Relaxed surfaces of Sc5S2Se6 (P21)

Miller indices refer to the conventional cell with roughly a = 10.7 Å, b = 10.8 Å, c = 11.9 Å, beta = 116.5°. A slab's termination, or an adsorbate's site, needn't be the most stable one. Unless it was free, the lattice is the bulk crystal's, which may come from another functional.

A (001) slab with H added as an adsorbate (1 H, 8 S, 20 Sc and 24 Se atoms), relaxed in RPBE with the first 26 atoms held:
53
Lattice="11.0277 0 0 0 11.0307 0 0 0 23.361" pbc="T T F"
S 10.88 2.5 5.158
Se 1.244 4.155 5.93
Se 4.172 6.705 5.866
Se 9.452 6.793 6.179
Se 4.104 1.41 6.287
Se 6.906 4.098 6.306
Se 6.599 9.514 6.29
S 1.533 9.879 6.388
Sc 4.254 4.103 6.514
Sc 6.79 6.894 6.499
Sc 9.591 4.273 6.604
Sc 4.006 9.318 6.571
Sc 1.544 1.307 6.652
Se 9.574 9.651 8.849
Sc 9.681 7.016 8.895
Sc 1.161 9.641 8.929
Se 4.198 4.107 9.044
Sc 6.944 9.752 9.041
S 1.502 1.265 9.123
Sc 4.191 1.431 9.133
Se 6.813 1.372 9.116
Sc 6.872 3.985 9.148
S 9.468 4.293 9.067
Se 6.867 6.898 9.122
Se 1.276 7.024 9.11
Se 4.093 9.672 9.145
Se 9.694 1.459 11.745
Sc 9.672 4.121 11.748
Se 1.29 4.202 11.747
S 6.996 4.317 11.724
Se 9.609 6.925 11.715
Se 6.805 9.586 11.735
Se 1.366 9.706 11.728
S 3.965 1.296 11.767
Sc 1.337 1.565 11.758
Sc 1.427 6.856 11.825
Se 4.069 6.985 12.009
Sc 6.713 6.959 11.971
Sc 4.184 9.635 11.986
Sc 4.231 1.446 14.22
Sc 6.923 4.157 14.214
Sc 9.536 1.358 14.295
Sc 9.557 7.118 14.317
Sc 1.283 9.732 14.36
Se 1.352 1.429 14.501
Se 9.575 4.149 14.526
S 7.073 6.692 14.468
Se 1.167 7.067 14.534
Se 3.959 9.915 14.676
Se 6.914 1.523 14.765
Se 9.736 9.743 15.018
S 4.378 3.946 15.074
H 4.781 3.551 16.308

A (001) slab with H added as an adsorbate (1 H, 8 S, 20 Sc and 24 Se atoms), relaxed in RPBE with the first 26 atoms held:
53
Lattice="11.0277 0 0 0 11.0307 0 0 0 23.361" pbc="T T F"
S 10.88 2.5 5.158
Se 1.244 4.155 5.93
Se 4.172 6.705 5.866
Se 9.452 6.793 6.179
Se 4.104 1.41 6.287
Se 6.906 4.098 6.306
Se 6.599 9.514 6.29
S 1.533 9.879 6.388
Sc 4.254 4.103 6.514
Sc 6.79 6.894 6.499
Sc 9.591 4.273 6.604
Sc 4.006 9.318 6.571
Sc 1.544 1.307 6.652
Se 9.574 9.651 8.849
Sc 9.681 7.016 8.895
Sc 1.161 9.641 8.929
Se 4.198 4.107 9.044
Sc 6.944 9.752 9.041
S 1.502 1.265 9.123
Sc 4.191 1.431 9.133
Se 6.813 1.372 9.116
Sc 6.872 3.985 9.148
S 9.468 4.293 9.067
Se 6.867 6.898 9.122
Se 1.276 7.024 9.11
Se 4.093 9.672 9.145
Sc 1.35 1.574 11.703
Se 1.276 4.2 11.737
S 6.995 4.307 11.729
Se 9.612 6.923 11.725
Se 6.811 9.588 11.733
Se 1.372 9.704 11.737
S 3.952 1.305 11.756
Se 9.701 1.447 11.756
Sc 9.656 4.128 11.768
Sc 1.435 6.851 11.822
Se 4.071 6.992 12.006
Sc 6.714 6.96 11.958
Sc 4.188 9.651 12.008
Sc 4.047 1.527 14.243
Sc 6.856 4.211 14.247
Sc 9.751 1.375 14.285
Sc 9.565 7.134 14.323
Sc 1.339 9.695 14.37
Se 1.365 1.451 14.508
S 7.075 6.726 14.457
Se 1.174 7.041 14.537
Se 7.015 1.256 14.562
Se 9.535 4.121 14.561
Se 3.974 9.938 14.692
Se 9.802 9.753 15.07
S 4.707 3.625 15.256
H 6.952 1.366 16.04

A (001) slab with OH added as an adsorbate (1 H, 1 O, 8 S, 20 Sc and 24 Se atoms), relaxed in RPBE with the first 26 atoms held:
54
Lattice="11.0277 0 0 0 11.0307 0 0 0 23.361" pbc="T T F"
S 10.88 2.5 5.158
Se 1.244 4.155 5.93
Se 4.172 6.705 5.866
Se 9.452 6.793 6.179
Se 4.104 1.41 6.287
Se 6.906 4.098 6.306
Se 6.599 9.514 6.29
S 1.533 9.879 6.388
Sc 4.254 4.103 6.514
Sc 6.79 6.894 6.499
Sc 9.591 4.273 6.604
Sc 4.006 9.318 6.571
Sc 1.544 1.307 6.652
Se 9.574 9.651 8.849
Sc 9.681 7.016 8.895
Sc 1.161 9.641 8.929
Se 4.198 4.107 9.044
Sc 6.944 9.752 9.041
S 1.502 1.265 9.123
Sc 4.191 1.431 9.133
Se 6.813 1.372 9.116
Sc 6.872 3.985 9.148
S 9.468 4.293 9.067
Se 6.867 6.898 9.122
Se 1.276 7.024 9.11
Se 4.093 9.672 9.145
S 3.938 1.284 11.735
Sc 1.367 1.58 11.714
Se 1.276 4.214 11.741
S 7.015 4.325 11.689
Se 9.596 6.933 11.742
Se 6.805 9.574 11.739
Se 1.361 9.71 11.744
Se 9.718 1.449 11.77
Sc 9.633 4.132 11.79
Sc 1.411 6.865 11.83
Sc 6.699 6.935 11.972
Se 4.053 6.999 12.009
Sc 4.173 9.687 12.033
H 4.133 4.223 13.233
O 4.59 3.736 13.942
Se 6.944 1.283 14.151
Sc 4.204 1.701 14.246
Sc 6.665 4.088 14.227
Sc 9.767 1.422 14.307
Sc 9.516 7.154 14.34
Sc 1.316 9.715 14.379
Se 1.417 1.495 14.516
S 7.02 6.631 14.469
Se 1.125 7.057 14.55
Se 9.456 4.113 14.55
Se 3.942 10.014 14.673
Se 9.775 9.802 15.054
S 6.116 2.229 16.03

A (001) slab with OH added as an adsorbate (1 H, 1 O, 8 S, 20 Sc and 24 Se atoms), relaxed in RPBE with the first 26 atoms held:
54
Lattice="11.0277 0 0 0 11.0307 0 0 0 23.361" pbc="T T F"
S 10.88 2.5 5.158
Se 1.244 4.155 5.93
Se 4.172 6.705 5.866
Se 9.452 6.793 6.179
Se 4.104 1.41 6.287
Se 6.906 4.098 6.306
Se 6.599 9.514 6.29
S 1.533 9.879 6.388
Sc 4.254 4.103 6.514
Sc 6.79 6.894 6.499
Sc 9.591 4.273 6.604
Sc 4.006 9.318 6.571
Sc 1.544 1.307 6.652
Se 9.574 9.651 8.849
Sc 9.681 7.016 8.895
Sc 1.161 9.641 8.929
Se 4.198 4.107 9.044
Sc 6.944 9.752 9.041
S 1.502 1.265 9.123
Sc 4.191 1.431 9.133
Se 6.813 1.372 9.116
Sc 6.872 3.985 9.148
S 9.468 4.293 9.067
Se 6.867 6.898 9.122
Se 1.276 7.024 9.11
Se 4.093 9.672 9.145
Sc 1.27 1.511 11.747
Se 1.26 4.141 11.749
S 6.978 4.347 11.73
Se 9.649 6.895 11.711
Se 6.84 9.649 11.726
Se 1.385 9.667 11.746
S 3.924 1.298 11.767
Sc 9.63 4.056 11.817
Sc 1.467 6.794 11.792
Sc 6.776 7.035 11.912
Se 9.652 1.413 11.994
Se 4.118 6.991 11.954
Sc 4.213 9.662 11.969
Sc 4.016 1.459 14.244
Sc 6.827 4.449 14.218
Sc 9.65 6.972 14.317
S 7.101 6.892 14.432
Sc 1.442 9.584 14.375
Se 1.3 6.928 14.493
Se 1.409 1.363 14.596
Se 9.466 4.181 14.563
Se 4.104 9.898 14.649
Sc 9.782 1.242 14.658
S 4.462 3.835 15.082
Se 9.956 9.537 15.097
Se 6.107 2.375 15.755
O 8.54 1.226 16.131
H 8.405 0.492 16.75

A (001) slab (8 S, 20 Sc and 24 Se atoms), relaxed in RPBE with the first 26 atoms held:
52
Lattice="11.0277 0 0 0 11.0307 0 0 0 23.361" pbc="T T F"
S 10.88 2.5 5.158
Se 1.244 4.155 5.93
Se 4.172 6.705 5.866
Se 9.452 6.793 6.179
Se 4.104 1.41 6.287
Se 6.906 4.098 6.306
Se 6.599 9.514 6.29
S 1.533 9.879 6.388
Sc 4.254 4.103 6.514
Sc 6.79 6.894 6.499
Sc 9.591 4.273 6.604
Sc 4.006 9.318 6.571
Sc 1.544 1.307 6.652
Se 9.574 9.651 8.849
Sc 9.681 7.016 8.895
Sc 1.161 9.641 8.929
Se 4.198 4.107 9.044
Sc 6.944 9.752 9.041
S 1.502 1.265 9.123
Sc 4.191 1.431 9.133
Se 6.813 1.372 9.116
Sc 6.872 3.985 9.148
S 9.468 4.293 9.067
Se 6.867 6.898 9.122
Se 1.276 7.024 9.11
Se 4.093 9.672 9.145
Sc 1.358 1.58 11.713
Sc 9.707 4.134 11.727
Se 1.301 4.193 11.745
S 7.016 4.301 11.737
Se 9.607 6.924 11.715
Se 1.354 9.698 11.739
S 3.956 1.274 11.795
Se 9.712 1.458 11.82
Sc 1.431 6.844 11.819
Se 6.79 9.575 11.75
Sc 6.677 6.957 11.933
Se 4.061 6.947 12.01
Sc 4.167 9.58 11.964
Sc 7.059 4.259 14.208
Sc 4.078 1.291 14.257
Sc 9.522 7.272 14.29
Sc 9.771 1.462 14.351
Sc 1.276 9.7 14.361
S 7.046 6.719 14.471
Se 1.395 1.465 14.556
Se 9.618 4.156 14.574
Se 1.088 7.081 14.57
Se 3.94 9.803 14.681
Se 6.766 1.407 14.925
Se 9.686 9.888 14.991
S 5.375 3.058 15.704
